Relaxed surfaces of ZnTe (F-43m)

Miller indices refer to the conventional cell with roughly a = 6.1 Å. A slab's termination, or an adsorbate's site, needn't be the most stable one. Unless it was free, the lattice is the bulk crystal's, which may come from another functional.

A (100) slab (10 Te and 10 Zn atoms), relaxed in r2SCAN+rVV10:
20
Lattice="6.044 0 0 0 6.044 0 0 0 29.3699" pbc="T T F"
Zn 0 0 8.369
Te 1.719 1.717 8.474
Te 4.325 4.327 8.474
Zn 3.022 0 10.07
Zn 0 3.022 10.064
Te 4.552 1.496 11.621
Te 1.492 4.548 11.621
Zn 3.022 3.022 13.127
Zn 0 0 13.177
Te 1.528 1.511 14.685
Te 4.516 4.533 14.685
Zn 3.022 0 16.243
Zn 0 3.022 16.193
Te 4.552 1.526 17.749
Te 1.492 4.518 17.749
Zn 0 0 19.306
Zn 3.022 3.022 19.3
Te 1.719 1.305 20.896
Te 4.325 4.738 20.896
Zn 0 3.022 21.001
